Relaxed structures from a DFT study of Cl substituting for Al at the coincidence interface of Al3Sc(111) with Si-terminated 3C-SiC(111)

They can include metastable forms and reference structures, such as a clean host or a free molecule. Learned potentials proposed many of the starting structures, and made any amorphous part.

A periodic cell (Al71C52ClSc24Si52), relaxed in r2SCAN with the first 42 atoms held:
200
Lattice="11.5584 0 0 -5.7792 10.0099 0 -5.7792 3.3366 24.418" pbc="T T T"
Si -1.353 5.386 20.948
Si -3.546 7.731 20.938
Si -0.467 8.432 20.938
Si -5.741 10.021 20.948
Si -2.613 10.748 20.938
Si 0.468 11.504 20.948
Si 0.934 3.042 20.951
Si 4.047 3.822 20.981
Si -4.425 4.646 20.951
Si 1.764 6.127 20.981
Si -6.657 6.952 20.981
Si 2.645 9.213 20.951
Si -7.988 12.307 20.989
C -3.136 5.917 21.523
C -0.034 6.62 21.521
C -5.331 8.262 21.521
C -2.209 8.97 21.458
C 0.899 9.693 21.523
C -4.389 11.3 21.523
C -1.26 12.028 21.521
C -0.912 3.6 21.637
C 2.263 4.311 21.634
C -6.189 5.163 21.634
C 3.079 7.427 21.634
C -7.508 10.533 21.637
C -9.764 12.778 21.637
Sc -5.177 3.928 23.545
Al -2.055 3.921 23.535
Sc 0.688 4.052 23.545
Al -0.542 6.639 23.52
Al -5.061 8.692 23.52
Sc -7.916 8.92 23.545
Al -6.658 11.362 23.535
Al -9.471 11.628 23.535
Al -1.023 11.58 23.52
Al 3.391 4.073 23.639
Al -6.547 6.259 23.639
Al -3.393 6.317 23.55
Al 2.309 6.569 23.639
Al 0.681 9.271 23.55
Al -3.914 11.323 23.55
Sc -2.209 8.97 23.655
Al 5.053 1.5 1.446
Al -3.608 6.527 1.448
Al -0.74 6.45 1.438
Al -5.113 8.993 1.449
Al 0.643 8.995 1.45
Al -0.727 1.428 1.516
Al 2.161 1.424 1.456
Al 7.872 1.483 1.513
Sc 0.745 3.894 1.453
Al -2.164 4.018 1.511
Al 3.641 3.98 1.516
Sc 6.524 4.059 1.458
Al 2.118 6.438 1.512
Al 5.006 6.53 1.511
Sc -2.191 8.985 1.488
Sc 3.492 8.987 1.458
Al 0.725 2.3 3.829
Sc 3.616 2.311 3.815
Al 6.494 2.335 3.846
Sc 9.38 2.324 3.799
Al -0.724 4.82 3.83
Al 2.175 4.818 3.841
Al 7.94 4.841 3.825
Al -2.179 7.331 3.834
Sc 0.697 7.329 3.797
Sc 6.494 7.343 3.816
Al -3.625 9.831 3.847
Al -0.726 9.836 3.841
Al 2.142 9.833 3.843
Al 5.049 4.843 3.853
Al 3.588 7.328 3.854
Al 5.035 9.827 3.851
Al -0.718 3.181 6.147
Al 2.182 3.174 6.178
Al 5.069 3.161 6.21
Al 7.946 3.167 6.164
Sc -2.202 5.699 6.173
Al 0.719 5.68 6.167
Sc 3.614 5.671 6.246
Al 6.484 5.678 6.205
Al -3.623 8.187 6.213
Al -0.718 8.168 6.192
Al 2.177 8.172 6.193
Al 5.062 8.185 6.21
Sc -5.032 10.692 6.234
Al -2.148 10.666 6.203
Sc 0.732 10.662 6.234
Al 3.625 10.681 6.172
Al -2.155 4.029 8.412
Al 7.997 1.499 8.533
Al -0.666 1.579 8.537
Sc 0.743 4.044 8.49
Al -0.719 6.503 8.476
Al 2.245 1.54 8.613
Al 5.107 1.475 8.615
Al 3.647 3.991 8.598
Sc 6.514 3.972 8.566
Al -3.658 6.521 8.637
Al 2.157 6.514 8.582
Al 5.069 6.533 8.601
Sc -2.145 8.992 8.576
Al 0.768 8.988 8.614
Sc 3.673 9.044 8.559
Al -5.033 9.054 8.606
Sc -2.092 2.539 10.742
Al 6.652 2.173 10.935
Al 0.852 2.459 10.945
Al 2.228 4.883 10.878
Al 4.893 4.922 10.935
Sc 0.623 7.208 10.905
Al 3.58 7.341 10.929
Al -0.619 9.731 10.949
Al -3.58 10.022 10.945
Al -6.443 10.068 10.936
Sc 3.826 2.305 11.045
Al -4.05 4.828 11.035
Sc -5.176 7.513 11.036
Al -2.425 7.526 10.959
Al 2.324 9.825 11.002
Cl -1.24 5.163 11.526
Si -2.252 2.261 13.418
Si 0.862 3.005 13.437
Si 3.99 3.863 13.432
Si 1.778 6.116 13.401
Si 4.858 6.881 13.419
Si -3.475 7.629 13.43
Si -0.454 8.505 13.407
Si 2.636 9.243 13.443
Si -5.827 9.956 13.43
Si -2.741 10.711 13.417
Si 0.429 11.566 13.438
Si -4.414 4.579 13.475
Si -1.323 5.325 13.717
C 4.397 2.03 13.991
C 2.206 4.329 14.049
C -0.008 6.655 14.036
C 3.092 7.415 14.047
C -5.313 8.145 13.985
C 7.537 2.795 14.121
C -0.885 3.556 14.127
C 5.335 5.109 14.07
C -3.082 5.858 14.129
C -2.223 8.958 14.066
C 0.865 9.762 14.072
C -7.576 10.478 14.106
C -4.489 11.227 14.073
Si 3.115 7.416 15.948
Si -5.325 8.167 15.93
Si -1.361 12.042 15.932
Si -4.012 2.788 15.983
Si -0.89 3.55 16.001
Si 2.212 4.342 15.951
Si 5.324 5.101 15.964
Si -3.113 5.87 16.009
Si 0.012 6.667 15.969
Si -2.223 8.962 15.956
Si 0.884 9.749 15.959
Si -7.561 10.491 15.971
Si -4.466 11.255 15.959
C 2.651 2.546 16.549
C -4.006 9.461 16.543
C -0.897 10.253 16.545
C 5.757 3.304 16.564
C -2.674 4.07 16.594
C 0.445 4.864 16.573
C 3.55 5.621 16.565
C -4.897 6.381 16.567
C -1.773 7.168 16.564
C 1.343 7.942 16.556
C -7.098 8.687 16.553
C 2.226 11.008 16.584
C -6.228 11.777 16.587
Si -3.994 9.478 18.443
Si -0.883 10.246 18.443
Si 2.673 2.548 18.453
Si 5.773 3.3 18.46
Si -2.668 4.076 18.475
Si 0.441 4.868 18.466
Si 3.558 5.626 18.466
Si -4.893 6.399 18.465
Si -1.777 7.171 18.455
Si 1.341 7.935 18.459
Si -7.09 8.705 18.454
Si 2.235 11.014 18.466
Si -6.222 11.788 18.47
C -3.562 7.681 19.037
C -0.431 8.445 19.035
C -2.657 10.77 19.032
C 0.886 3.078 19.065
C 4.008 3.835 19.079
C -4.454 4.582 19.066
C -1.347 5.364 19.056
C 1.786 6.138 19.081
C -6.67 6.911 19.081
C 2.698 9.218 19.063
C -5.769 10.007 19.053
C 0.466 11.518 19.054
C -7.995 12.298 19.093

A periodic cell (Al71C52ClSc24Si52), relaxed in r2SCAN with the first 42 atoms held:
200
Lattice="11.5584 0 0 -5.7792 10.0099 0 -5.7792 3.3366 24.418" pbc="T T T"
Si -1.353 5.386 20.948
Si -3.546 7.731 20.938
Si -0.467 8.432 20.938
Si -5.741 10.021 20.948
Si -2.613 10.748 20.938
Si 0.468 11.504 20.948
Si 0.934 3.042 20.951
Si 4.047 3.822 20.981
Si -4.425 4.646 20.951
Si 1.764 6.127 20.981
Si -6.657 6.952 20.981
Si 2.645 9.213 20.951
Si -7.988 12.307 20.989
C -3.136 5.917 21.523
C -0.034 6.62 21.521
C -5.331 8.262 21.521
C -2.209 8.97 21.458
C 0.899 9.693 21.523
C -4.389 11.3 21.523
C -1.26 12.028 21.521
C -0.912 3.6 21.637
C 2.263 4.311 21.634
C -6.189 5.163 21.634
C 3.079 7.427 21.634
C -7.508 10.533 21.637
C -9.764 12.778 21.637
Sc -5.177 3.928 23.545
Al -2.055 3.921 23.535
Sc 0.688 4.052 23.545
Al -0.542 6.639 23.52
Al -5.061 8.692 23.52
Sc -7.916 8.92 23.545
Al -6.658 11.362 23.535
Al -9.471 11.628 23.535
Al -1.023 11.58 23.52
Al 3.391 4.073 23.639
Al -6.547 6.259 23.639
Al -3.393 6.317 23.55
Al 2.309 6.569 23.639
Al 0.681 9.271 23.55
Al -3.914 11.323 23.55
Sc -2.209 8.97 23.655
Al 5.047 1.485 1.448
Al -0.752 6.436 1.447
Al -5.123 8.98 1.446
Al -0.738 1.418 1.516
Al 2.152 1.414 1.454
Al 7.861 1.469 1.518
Sc 0.732 3.884 1.462
Al -2.174 4.005 1.519
Al 3.628 3.961 1.514
Sc 6.515 4.046 1.46
Al 2.105 6.423 1.515
Al -3.613 6.509 1.454
Al 4.996 6.512 1.514
Sc -2.202 8.972 1.488
Al 0.635 8.98 1.457
Sc 3.484 8.973 1.458
Al 0.701 2.283 3.839
Sc 3.593 2.286 3.817
Sc 9.365 2.299 3.813
Al 7.927 4.812 3.84
Al -2.197 7.294 3.842
Sc 0.678 7.297 3.81
Sc 6.475 7.315 3.81
Al -3.646 9.805 3.835
Al -0.742 9.812 3.838
Al 2.119 9.808 3.836
Al 5.015 9.799 3.841
Al 6.476 2.315 3.853
Al -0.744 4.792 3.853
Al 2.147 4.791 3.861
Al 5.029 4.812 3.858
Al 3.567 7.296 3.856
Al -0.737 3.137 6.195
Al 2.131 3.139 6.212
Al 5.026 3.124 6.215
Al 7.916 3.126 6.178
Sc -2.206 5.641 6.236
Al 0.691 5.639 6.208
Al 6.463 5.623 6.207
Al -3.641 8.132 6.192
Al -0.744 8.134 6.188
Al 2.147 8.134 6.189
Al 5.038 8.129 6.197
Sc -5.059 10.626 6.194
Sc 0.695 10.627 6.23
Al 3.6 10.647 6.175
Al -2.188 10.652 6.2
Sc 3.579 5.626 6.261
Al 7.95 1.445 8.531
Al -0.686 1.464 8.505
Al -2.2 3.964 8.528
Sc -2.18 8.979 8.521
Sc 3.64 8.991 8.529
Al 5.045 1.448 8.605
Al 2.157 1.468 8.589
Al 3.559 3.945 8.632
Sc 6.456 3.919 8.57
Sc 0.668 4.013 8.621
Al -3.661 6.466 8.61
Al -0.758 6.519 8.559
Al 2.13 6.516 8.581
Al 5.037 6.467 8.605
Al -5.057 8.971 8.559
Al 0.728 8.964 8.609
Sc -2.087 2.329 10.754
Al -1.087 5.066 10.9
Al 2.304 5.093 10.924
Al -2.302 7.394 10.94
Al 3.678 7.372 10.938
Al -3.544 9.841 10.901
Al -0.663 9.761 10.924
Al -6.451 9.855 10.894
Al 6.572 2.179 10.967
Sc 3.63 2.312 10.985
Al -3.78 4.714 10.997
Al 5.014 4.796 10.963
Sc 0.662 7.276 10.968
Sc -5.102 7.367 10.964
Al 2.273 9.799 10.974
Cl 0.862 2.786 11.523
Si -2.238 2.279 13.428
Si 4.011 3.844 13.426
Si -4.404 4.611 13.447
Si -1.289 5.357 13.432
Si 1.801 6.134 13.419
Si 4.879 6.908 13.408
Si -3.485 7.656 13.414
Si -0.438 8.535 13.41
Si 2.646 9.254 13.441
Si -5.846 9.986 13.419
Si -2.719 10.732 13.411
Si 0.453 11.585 13.451
Si 0.873 3.048 13.693
C 4.423 2.033 14.023
C 0.022 6.69 14.008
C -5.312 8.183 13.995
C 7.557 2.829 14.114
C -0.867 3.577 14.12
C 2.222 4.336 14.073
C 5.339 5.121 14.054
C -3.06 5.881 14.073
C 3.113 7.426 14.05
C -2.217 8.975 14.051
C 0.882 9.785 14.073
C -7.576 10.489 14.118
C -4.479 11.257 14.083
Si 0.021 6.683 15.937
Si -5.319 8.181 15.929
Si -2.211 8.971 15.948
Si -1.344 12.047 15.946
Si -3.998 2.809 15.978
Si -0.891 3.584 15.996
Si 2.233 4.36 15.984
Si 5.34 5.112 15.954
Si -3.086 5.883 15.959
Si 3.128 7.431 15.952
Si 0.898 9.761 15.961
Si -7.555 10.502 15.979
Si -4.454 11.256 15.984
C -4.879 6.391 16.548
C -1.76 7.177 16.544
C -3.994 9.47 16.546
C -0.886 10.258 16.549
C 2.663 2.554 16.562
C 5.77 3.317 16.564
C -2.663 4.09 16.583
C 0.454 4.884 16.569
C 3.566 5.634 16.569
C 1.354 7.953 16.552
C -7.089 8.699 16.561
C 2.234 11.024 16.584
C -6.222 11.794 16.586
Si -1.77 7.176 18.442
Si -3.987 9.483 18.446
Si -0.877 10.248 18.445
Si 2.68 2.554 18.463
Si 5.782 3.308 18.46
Si -2.661 4.088 18.469
Si 0.445 4.88 18.465
Si 3.569 5.634 18.471
Si -4.882 6.404 18.452
Si 1.347 7.942 18.455
Si -7.084 8.712 18.458
Si 2.24 11.023 18.466
Si -6.219 11.798 18.47
C -3.555 7.685 19.032
C -0.426 8.448 19.033
C -2.652 10.774 19.034
C 0.89 3.087 19.065
C 4.015 3.841 19.081
C -4.447 4.589 19.063
C -1.342 5.372 19.054
C 1.793 6.144 19.08
C -6.661 6.916 19.079
C 2.702 9.225 19.063
C -5.763 10.014 19.053
C 0.47 11.523 19.054
C -7.992 12.307 19.092

A periodic cell (Al71C52ClSc24Si52), relaxed in r2SCAN with the first 42 atoms held:
200
Lattice="11.5584 0 0 -5.7792 10.0099 0 -5.7792 3.3366 24.418" pbc="T T T"
Si -1.353 5.386 20.948
Si -3.546 7.731 20.938
Si -0.467 8.432 20.938
Si -5.741 10.021 20.948
Si -2.613 10.748 20.938
Si 0.468 11.504 20.948
Si 0.934 3.042 20.951
Si 4.047 3.822 20.981
Si -4.425 4.646 20.951
Si 1.764 6.127 20.981
Si -6.657 6.952 20.981
Si 2.645 9.213 20.951
Si -7.988 12.307 20.989
C -3.136 5.917 21.523
C -0.034 6.62 21.521
C -5.331 8.262 21.521
C -2.209 8.97 21.458
C 0.899 9.693 21.523
C -4.389 11.3 21.523
C -1.26 12.028 21.521
C -0.912 3.6 21.637
C 2.263 4.311 21.634
C -6.189 5.163 21.634
C 3.079 7.427 21.634
C -7.508 10.533 21.637
C -9.764 12.778 21.637
Sc -5.177 3.928 23.545
Al -2.055 3.921 23.535
Sc 0.688 4.052 23.545
Al -0.542 6.639 23.52
Al -5.061 8.692 23.52
Sc -7.916 8.92 23.545
Al -6.658 11.362 23.535
Al -9.471 11.628 23.535
Al -1.023 11.58 23.52
Al 3.391 4.073 23.639
Al -6.547 6.259 23.639
Al -3.393 6.317 23.55
Al 2.309 6.569 23.639
Al 0.681 9.271 23.55
Al -3.914 11.323 23.55
Sc -2.209 8.97 23.655
Al -0.725 6.422 1.448
Al -5.101 8.967 1.444
Al -0.716 1.404 1.516
Al 2.176 1.396 1.453
Al 5.07 1.466 1.454
Al 7.884 1.453 1.522
Sc 0.76 3.869 1.464
Al 3.654 3.944 1.512
Al -2.148 3.988 1.519
Sc 6.537 4.028 1.465
Al 2.129 6.41 1.524
Al -3.591 6.492 1.452
Al 5.019 6.497 1.512
Sc -2.179 8.951 1.495
Al 0.657 8.965 1.463
Sc 3.504 8.957 1.465
Al 0.746 2.248 3.835
Sc 3.64 2.249 3.818
Sc 9.41 2.267 3.815
Al 7.977 4.784 3.84
Al -2.149 7.264 3.848
Sc 0.722 7.267 3.83
Sc 6.522 7.287 3.806
Al -3.6 9.775 3.847
Al 5.062 9.772 3.842
Al 6.522 2.273 3.856
Al -0.692 4.759 3.856
Al 2.195 4.756 3.863
Al 5.078 4.778 3.859
Al 3.612 7.269 3.862
Al -0.701 9.775 3.853
Al 2.165 9.775 3.852
Al -0.666 3.096 6.186
Al 2.209 3.084 6.2
Al 5.11 3.078 6.21
Al 7.984 3.088 6.189
Sc -2.126 5.602 6.228
Al 0.769 5.597 6.24
Sc 3.663 5.587 6.249
Al 6.55 5.576 6.192
Al -3.581 8.084 6.221
Al -0.683 8.086 6.222
Al 2.211 8.075 6.228
Al 5.104 8.114 6.18
Sc -4.992 10.596 6.219
Al -2.12 10.613 6.23
Sc 0.758 10.576 6.25
Al 3.663 10.584 6.178
Al 5.182 6.517 8.45
Al -0.613 1.43 8.505
Al 8.031 1.366 8.503
Al 3.615 3.812 8.475
Al -2.121 3.924 8.523
Sc 0.791 3.945 8.609
Sc 6.559 3.866 8.613
Al -3.56 6.406 8.613
Al -0.672 6.408 8.618
Al -4.951 8.946 8.602
Sc -2.104 8.918 8.569
Al 0.809 8.864 8.638
Sc 3.738 8.918 8.582
Al 2.245 1.428 8.656
Al 5.133 1.392 8.652
Al 2.285 6.386 8.677
Cl 5.262 4.88 10.603
Sc -2.052 2.2 10.709
Al -2.192 7.22 10.93
Al -6.275 9.846 10.929
Al 6.722 1.949 10.95
Al 0.801 2.341 11.015
Al -0.76 4.725 10.972
Sc 0.749 7.14 11.013
Sc -5.023 7.22 10.961
Al -0.614 9.624 10.968
Al 2.313 9.678 10.976
Al -3.49 9.825 10.982
Sc 3.844 2.273 11.11
Al -3.471 4.634 11.053
Al 3.655 7.368 11.054
Al 2.195 4.723 11.188
Si -2.27 2.332 13.409
Si 3.89 3.901 13.424
Si -4.42 4.646 13.428
Si 4.834 6.947 13.423
Si -3.528 7.686 13.421
Si -0.461 8.545 13.425
Si -2.759 10.735 13.426
Si 0.411 11.617 13.431
Si 0.842 3.053 13.471
Si -1.308 5.381 13.458
Si 1.779 6.153 13.483
Si 2.623 9.269 13.466
Si -5.851 10.002 13.452
C 4.365 2.062 13.982
C 5.298 5.14 13.995
C -0.003 6.716 14.025
C -5.348 8.2 14.027
C 7.519 2.859 14.095
C -0.904 3.599 14.104
C 2.162 4.367 14.123
C -3.085 5.91 14.079
C 3.082 7.457 14.091
C -2.241 8.983 14.059
C 0.853 9.81 14.071
C -7.6 10.524 14.099
C -4.502 11.261 14.08
Si 5.312 5.127 15.922
Si -5.341 8.198 15.943
Si -1.378 12.067 15.925
Si -4.022 2.831 15.963
Si -0.906 3.6 15.976
Si 2.191 4.371 15.992
Si -3.107 5.899 15.965
Si -0.002 6.697 15.955
Si 3.106 7.45 15.976
Si -2.236 8.983 15.954
Si 0.876 9.78 15.961
Si -7.575 10.529 15.971
Si -4.479 11.281 15.967
C 5.744 3.331 16.544
C -4.904 6.4 16.545
C -0.908 10.277 16.541
C 2.64 2.568 16.561
C -2.684 4.104 16.578
C 0.425 4.898 16.58
C 3.546 5.647 16.57
C -1.781 7.192 16.554
C 1.331 7.972 16.563
C -7.111 8.723 16.569
C -4.014 9.487 16.551
C 2.213 11.045 16.576
C -6.241 11.812 16.579
Si 5.766 3.318 18.449
Si -4.897 6.409 18.45
Si -1.784 7.184 18.448
Si -3.999 9.493 18.445
Si -0.89 10.26 18.441
Si 2.668 2.561 18.459
Si -2.675 4.096 18.463
Si 0.428 4.888 18.468
Si 3.559 5.642 18.468
Si 1.333 7.953 18.46
Si -7.097 8.727 18.461
Si 2.228 11.035 18.462
Si -6.23 11.809 18.465
C -3.568 7.691 19.033
C -0.438 8.457 19.035
C -2.661 10.782 19.036
C 0.88 3.094 19.066
C 4.005 3.847 19.08
C -4.459 4.594 19.061
C -1.355 5.379 19.058
C 1.782 6.151 19.081
C -6.671 6.925 19.08
C 2.69 9.236 19.065
C -5.773 10.025 19.055
C 0.459 11.533 19.05
C -8.001 12.315 19.091

A periodic cell (Al71C52ClSc24Si52), relaxed in r2SCAN with the first 42 atoms held:
200
Lattice="11.5584 0 0 -5.7792 10.0099 0 -5.7792 3.3366 24.418" pbc="T T T"
Si -1.353 5.386 20.948
Si -3.546 7.731 20.938
Si -0.467 8.432 20.938
Si -5.741 10.021 20.948
Si -2.613 10.748 20.938
Si 0.468 11.504 20.948
Si 0.934 3.042 20.951
Si 4.047 3.822 20.981
Si -4.425 4.646 20.951
Si 1.764 6.127 20.981
Si -6.657 6.952 20.981
Si 2.645 9.213 20.951
Si -7.988 12.307 20.989
C -3.136 5.917 21.523
C -0.034 6.62 21.521
C -5.331 8.262 21.521
C -2.209 8.97 21.458
C 0.899 9.693 21.523
C -4.389 11.3 21.523
C -1.26 12.028 21.521
C -0.912 3.6 21.637
C 2.263 4.311 21.634
C -6.189 5.163 21.634
C 3.079 7.427 21.634
C -7.508 10.533 21.637
C -9.764 12.778 21.637
Sc -5.177 3.928 23.545
Al -2.055 3.921 23.535
Sc 0.688 4.052 23.545
Al -0.542 6.639 23.52
Al -5.061 8.692 23.52
Sc -7.916 8.92 23.545
Al -6.658 11.362 23.535
Al -9.471 11.628 23.535
Al -1.023 11.58 23.52
Al 3.391 4.073 23.639
Al -6.547 6.259 23.639
Al -3.393 6.317 23.55
Al 2.309 6.569 23.639
Al 0.681 9.271 23.55
Al -3.914 11.323 23.55
Sc -2.209 8.97 23.655
Al 5.001 1.495 1.445
Al -5.169 8.985 1.444
Al -0.791 1.429 1.518
Al 2.106 1.423 1.453
Al 7.817 1.477 1.519
Sc 0.683 3.894 1.465
Al -2.22 4.018 1.525
Al 3.584 3.979 1.516
Sc 6.471 4.056 1.464
Al -0.8 6.448 1.457
Al 2.053 6.434 1.51
Al -3.66 6.52 1.458
Al 4.949 6.521 1.518
Sc -2.249 8.981 1.494
Al 0.586 8.988 1.456
Sc 3.435 8.979 1.46
Al 0.61 2.308 3.84
Sc 3.508 2.307 3.809
Sc 9.267 2.32 3.819
Al 2.06 4.816 3.848
Al 7.835 4.837 3.847
Sc 0.59 7.318 3.825
Al 3.475 7.313 3.85
Sc 6.386 7.336 3.818
Al -3.735 9.825 3.846
Al -0.835 9.827 3.848
Al 2.026 9.824 3.847
Al 4.918 9.819 3.847
Al 6.383 2.328 3.855
Al -0.837 4.814 3.863
Al 4.943 4.834 3.865
Al -2.286 7.317 3.853
Al 4.878 3.148 6.234
Al -0.896 3.174 6.191
Al 2.007 3.196 6.168
Al 7.767 3.16 6.193
Sc -2.347 5.686 6.243
Al 0.557 5.677 6.221
Al 6.33 5.681 6.229
Al -3.772 8.175 6.214
Al -0.898 8.168 6.23
Al 2.009 8.161 6.217
Al 4.885 8.163 6.19
Sc 0.547 10.646 6.246
Sc -5.208 10.679 6.203
Al -2.323 10.656 6.197
Al 3.452 10.676 6.188
Sc 3.449 5.669 6.251
Al 1.998 1.64 8.421
Al 7.744 1.458 8.533
Al -2.397 4.015 8.516
Al -5.317 8.964 8.454
Al -0.885 1.512 8.55
Al 4.854 1.464 8.635
Sc 0.508 4.044 8.565
Al 3.419 4.022 8.62
Sc 6.275 3.963 8.588
Al -0.935 6.53 8.613
Al 1.984 6.526 8.632
Al 4.857 6.5 8.65
Sc -2.403 9.043 8.648
Al 0.539 8.97 8.649
Sc 3.465 9.024 8.558
Al -3.843 6.528 8.663
Sc -2.448 2.361 10.731
Cl -3.978 10.026 10.678
Al -1.144 4.885 10.919
Al 2.006 4.907 10.927
Sc 3.333 2.243 10.964
Al 6.277 2.214 10.967
Al 0.33 2.628 11.005
Al -3.969 4.813 10.986
Al 4.783 4.801 11.002
Al -2.418 7.247 10.977
Al 3.449 7.348 10.975
Al 2.048 9.767 11.011
Al -6.806 9.991 11.02
Sc 0.481 7.261 11.057
Sc -5.262 7.538 11.057
Al -0.835 9.763 11.109
Si -2.141 2.277 13.422
Si 0.955 3.009 13.439
Si -1.237 5.34 13.447
Si 1.856 6.111 13.422
Si 4.916 6.853 13.427
Si -3.417 7.636 13.417
Si -5.783 9.96 13.417
Si -2.533 10.764 13.424
Si 4.081 3.805 13.451
Si -4.341 4.593 13.459
Si -0.38 8.529 13.458
Si 2.701 9.245 13.451
Si 0.523 11.59 13.494
C 0.081 6.676 13.999
C -5.26 8.146 13.957
C -4.385 11.217 14.02
C 4.529 2.043 14.116
C 7.635 2.818 14.119
C -0.799 3.562 14.096
C 2.292 4.32 14.051
C 5.402 5.091 14.072
C -3.005 5.868 14.077
C 3.162 7.409 14.053
C -2.155 8.963 14.066
C 0.944 9.78 14.099
C -7.508 10.485 14.114
Si 0.064 6.668 15.938
Si -5.277 8.166 15.916
Si -4.398 11.25 15.931
Si -3.942 2.803 15.987
Si -0.83 3.571 15.967
Si 2.272 4.34 15.957
Si 5.385 5.096 15.968
Si -3.041 5.871 15.962
Si 3.167 7.415 15.956
Si -2.171 8.963 15.955
Si 0.945 9.754 15.981
Si -7.504 10.498 15.974
Si -1.281 12.048 15.988
C -4.839 6.383 16.549
C -1.719 7.166 16.547
C -3.959 9.46 16.533
C 2.704 2.545 16.558
C 5.827 3.315 16.593
C -2.612 4.083 16.582
C 0.497 4.872 16.558
C 3.604 5.62 16.569
C 1.392 7.941 16.557
C -7.05 8.689 16.553
C -0.843 10.247 16.568
C 2.282 11.017 16.591
C -6.169 11.786 16.567
Si -1.745 7.169 18.443
Si -3.967 9.48 18.436
Si 2.7 2.549 18.456
Si 5.815 3.308 18.473
Si -2.631 4.083 18.465
Si 0.471 4.873 18.457
Si 3.591 5.626 18.468
Si -4.857 6.401 18.453
Si 1.37 7.933 18.458
Si -7.059 8.706 18.453
Si -0.852 10.241 18.454
Si 2.268 11.019 18.471
Si -6.187 11.793 18.457
C -3.535 7.682 19.031
C -0.405 8.441 19.039
C -2.634 10.77 19.034
C 0.91 3.083 19.064
C 4.035 3.836 19.082
C -4.42 4.589 19.069
C -1.318 5.367 19.055
C 1.813 6.137 19.081
C -6.641 6.912 19.079
C 2.723 9.219 19.065
C -5.744 10.01 19.05
C 0.493 11.519 19.061
C -7.966 12.303 19.09
